Relaxed structures: F-43m ZnS(110) on P-1 In4Sn3O12(100)

4 cells of ZnS(110) on 1 of In4Sn3O12(100), with [1-12] along [010]; the film is strained by −0.6% and −4.8% in the plane and +2.4% along its normal. The learned potential PET-MAD placed the film on the substrate, for up to three pairs of terminations. DFT then relaxed up to 6 Å on each side of the interface, with the rest of the substrate held and the rest of the film rigid, and the same atoms of each slab alone.

The interface (32 In, 96 O, 40 S, 24 Sn and 40 Zn atoms), relaxed in r2SCAN+rVV10:
232
Lattice="6.2656 0 0 -2.0471 12.3231 0 0 0 56" pbc="T T F"
O 0.95 8.274 6.735
O 2.179 2.003 6.823
O 3.667 9.642 6.827
O 4.714 3.438 6.901
In 0.421 2.892 7.136
Sn -0.736 9.045 7.23
O 0.594 5.059 7.431
O -0.462 11.16 7.382
In 3.726 11.538 7.746
In 4.784 5.359 7.762
O 4.369 7.373 7.988
O 5.338 1.2 8.124
In 2.377 8.504 8.246
Sn 3.494 2.382 8.26
O 3.144 4.427 8.771
O 2.174 10.652 8.861
O 0.87 2.993 9.246
O -0.282 9.268 9.204
Sn 1.271 5.021 9.349
Sn 0.283 11.239 9.304
O 2.751 0.882 9.516
O 1.622 7.01 9.627
O -1.672 11.815 9.823
O -0.712 5.517 9.862
Sn -0.089 1.503 10.184
O 4.462 2.654 10.241
In -1.08 7.62 10.192
O 3.342 8.738 10.364
In 3.116 10.683 11.103
In 4.155 4.54 11.189
O 2.018 4.926 11.234
O 0.929 11.012 11.246
In 3.163 1.238 11.63
Sn 2.181 7.419 11.643
O 5.121 0.469 11.717
O 1.104 1.909 11.783
O 4.074 6.649 11.839
O 0.196 8.101 11.802
O -1.617 10.739 12.729
O 3.394 3.127 12.821
O 2.262 9.258 12.799
In 1.324 3.816 12.912
O -0.628 4.589 12.851
Sn 0.256 9.95 12.896
O 2.503 0.221 13.367
In 0.347 0.496 13.39
O 1.537 6.44 13.367
In -0.67 6.657 13.489
O -0.948 8.615 14.144
O -0.005 2.4 14.257
Sn 4.527 3.603 14.43
In 3.452 9.773 14.45
O 4.108 5.628 14.721
O 3.185 11.924 14.778
O 0.844 10.403 14.864
O 1.842 4.174 15
Sn 3.285 0.08 15.239
Sn 2.216 6.195 15.304
O 3.658 2.101 15.543
O 2.609 8.195 15.679
O 1.392 0.647 15.822
O 0.269 6.674 15.766
Sn 0.973 2.671 16.114
In 0.001 8.825 16.094
O 5.505 3.875 16.287
O 4.402 9.983 16.399
In 4.124 11.941 17.054
In 5.154 5.779 17.154
O 2.998 6.054 17.177
O 1.916 12.158 17.176
In 4.176 2.459 17.631
Sn 3.197 8.648 17.648
O -0.137 1.685 17.693
O 2.106 3.148 17.722
O 1.191 9.34 17.744
O -1.195 7.859 17.815
O -0.621 11.949 18.704
O 4.391 4.337 18.797
O 0.369 5.799 18.826
O 3.259 10.468 18.775
In 2.321 5.026 18.888
Sn 1.253 11.16 18.871
O 3.499 1.431 19.343
O 2.534 7.65 19.343
In 1.343 1.706 19.365
In 0.326 7.867 19.465
O 0.048 9.825 20.12
O 0.992 3.609 20.232
Sn -0.741 4.813 20.405
In -1.817 10.983 20.425
O 5.105 6.837 20.697
O -0.037 0.81 20.753
O 1.841 11.613 20.84
O 2.839 5.383 20.976
Sn 4.282 1.29 21.215
Sn 3.212 7.404 21.28
O 4.655 3.311 21.519
O 1.265 7.884 21.741
O 3.606 9.404 21.655
O 2.389 1.857 21.798
Sn 1.97 3.881 22.089
In 0.998 10.035 22.069
O 0.237 5.085 22.262
O -0.867 11.192 22.375
In 0.902 0.827 23.03
In -0.115 6.988 23.129
O 4.96 1.044 23.152
O 3.995 7.264 23.152
In 5.173 3.668 23.607
Sn 4.194 9.857 23.623
O 0.859 2.895 23.668
O 3.103 4.358 23.698
O 2.188 10.55 23.72
O -0.198 9.069 23.79
O 2.428 0.799 24.697
O -0.879 5.556 24.711
In 3.303 6.234 24.833
O 1.358 7.026 24.79
O 4.262 11.698 24.778
Sn 4.318 0.05 24.86
O 4.435 2.57 25.277
In 2.294 2.918 25.345
O 3.582 8.858 25.298
In 1.382 9.087 25.416
O 1.934 4.848 26.191
O 1.142 11.018 26.178
Sn 0.213 6.025 26.336
In -0.714 12.18 26.407
O 0.881 1.99 26.679
O -0.086 8.05 26.701
O 4.843 0.497 26.881
O 3.842 6.562 26.879
Sn 5.16 2.492 27.15
Sn 4.314 8.527 27.236
O -0.674 4.491 27.292
O -1.644 10.568 27.526
O 3.236 3.082 27.742
O 2.427 8.927 27.654
Sn 2.83 5.11 28.066
In 2.407 11.124 28.05
O 1.068 6.246 28.299
O 1.978 0.201 28.519
In 1.588 2.165 28.883
O 5.743 2.487 29.071
In 1.05 8.17 29.072
O 0.982 10.22 29.238
O -1.112 8.549 29.298
In -0.411 4.598 29.423
O 4.075 5.704 29.44
Sn -0.84 10.87 29.463
O 1.729 4.155 29.67
O 3.565 11.282 29.945
Zn 4.415 7.224 30.623
S 2.482 8.184 31.302
Zn 2.738 10.513 31.525
S 0.954 2.064 31.631
Zn 1.495 4.291 31.686
S -0.551 5.55 31.767
S 0.605 11.363 31.75
Zn 2.879 1.181 32.264
Zn 4.475 4.616 33.494
Zn 1.834 7.547 33.513
S -0.305 8.272 33.492
S 3.866 11.277 33.49
Zn -0.022 1.215 33.565
S 4.216 2.269 33.638
S 2.284 5.256 33.572
Zn -0.231 10.495 33.731
Zn 1.143 4.434 35.45
Zn 3.126 1.393 35.525
S 0.965 2.122 35.475
Zn -1.082 7.562 35.492
S 2.981 8.268 35.455
Zn 3.047 10.563 35.538
S 0.916 11.419 35.512
S 5.267 5.242 35.558
Zn -0.028 1.367 37.446
S 4.09 2.143 37.446
Zn 4.16 4.448 37.446
S 2.011 5.224 37.446
Zn 2.082 7.529 37.446
S -0.067 8.305 37.446
Zn 0.003 10.609 37.446
S 4.121 11.386 37.446
Zn 3.105 1.367 39.391
S 0.957 2.143 39.391
Zn 1.027 4.448 39.391
S 5.144 5.224 39.391
Zn -1.051 7.529 39.391
S 3.066 8.305 39.391
Zn 3.136 10.609 39.391
S 0.988 11.386 39.391
Zn -0.028 1.367 41.336
S 4.09 2.143 41.336
Zn 4.16 4.448 41.336
S 2.011 5.224 41.336
Zn 2.082 7.529 41.336
S -0.067 8.305 41.336
Zn 0.003 10.609 41.336
S 4.121 11.386 41.336
Zn 3.105 1.367 43.281
S 0.957 2.143 43.281
Zn 1.027 4.448 43.281
S 5.144 5.224 43.281
Zn -1.051 7.529 43.281
S 3.066 8.305 43.281
Zn 3.136 10.609 43.281
S 0.988 11.386 43.281
Zn -0.037 1.355 45.193
S 4.073 2.13 45.248
Zn 4.15 4.436 45.193
S 1.995 5.211 45.248
Zn 2.072 7.517 45.193
S -0.084 8.292 45.248
Zn -0.006 10.597 45.193
S 4.104 11.373 45.248
S 0.957 2.151 47.129
S 5.145 5.232 47.129
S 3.066 8.313 47.129
S 0.988 11.394 47.129
Zn 3.114 1.383 47.258
Zn 1.036 4.464 47.258
Zn -1.043 7.545 47.258
Zn 3.145 10.625 47.258
Zn 5.941 1.132 48.679
Zn 3.863 4.213 48.679
Zn 1.785 7.293 48.679
Zn -0.293 10.374 48.679
S 4.007 2.069 49.265
S 1.929 5.15 49.265
S -0.149 8.231 49.265
S 4.038 11.312 49.265

The strained slab of F-43m ZnS(110) alone (40 S and 40 Zn atoms), relaxed in r2SCAN+rVV10:
80
Lattice="6.2656 0 0 -2.0471 12.3231 0 0 0 32" pbc="T T F"
S 0.877 2.067 7.085
S 5.065 5.148 7.085
S 2.987 8.229 7.086
S 0.908 11.309 7.086
Zn 2.817 1.134 7.674
Zn 0.74 4.215 7.674
Zn 4.927 7.295 7.674
Zn 2.849 10.376 7.674
Zn -0.01 1.379 9.101
Zn 4.177 4.46 9.1
Zn 2.099 7.54 9.101
Zn 0.021 10.621 9.101
S 4.098 2.147 9.233
S 2.019 5.228 9.233
S -0.059 8.309 9.234
S 4.129 11.389 9.233
S 0.947 2.127 11.116
S 5.135 5.208 11.116
S 3.056 8.289 11.116
S 0.978 11.369 11.116
Zn 3.104 1.351 11.171
Zn 1.026 4.432 11.171
Zn -1.052 7.513 11.171
Zn 3.135 10.594 11.171
Zn -0.017 1.368 13.085
S 4.1 2.144 13.085
Zn 4.17 4.449 13.085
S 2.022 5.225 13.085
Zn 2.092 7.53 13.085
S -0.056 8.306 13.085
Zn 0.014 10.611 13.085
S 4.131 11.387 13.085
Zn 3.115 1.368 15.03
S 0.967 2.144 15.03
Zn 1.037 4.449 15.03
S 5.155 5.225 15.03
Zn -1.041 7.53 15.03
S 3.077 8.306 15.03
Zn 3.147 10.611 15.03
S 0.998 11.387 15.03
Zn -0.017 1.368 16.975
S 4.1 2.144 16.975
Zn 4.17 4.449 16.975
S 2.022 5.225 16.975
Zn 2.092 7.53 16.975
S -0.056 8.306 16.975
Zn 0.014 10.611 16.975
S 4.131 11.387 16.975
Zn 3.115 1.368 18.92
S 0.967 2.144 18.92
Zn 1.037 4.449 18.92
S 5.155 5.225 18.92
Zn -1.041 7.53 18.92
S 3.077 8.306 18.92
Zn 3.147 10.611 18.92
S 0.998 11.387 18.92
Zn -0.027 1.356 20.832
Zn 4.16 4.437 20.832
Zn 2.082 7.518 20.832
Zn 0.004 10.599 20.832
S 4.083 2.132 20.887
S 2.005 5.213 20.887
S -0.073 8.293 20.887
S 4.114 11.374 20.887
S 0.968 2.153 22.768
S 5.155 5.233 22.768
S 3.077 8.314 22.768
S 0.999 11.395 22.768
Zn 3.124 1.384 22.898
Zn 1.046 4.465 22.898
Zn -1.032 7.546 22.898
Zn 3.155 10.627 22.898
Zn 5.952 1.133 24.318
Zn 3.873 4.214 24.318
Zn 1.795 7.295 24.318
Zn -0.283 10.376 24.318
S 4.017 2.071 24.904
S 1.939 5.151 24.904
S -0.139 8.232 24.904
S 4.048 11.313 24.904
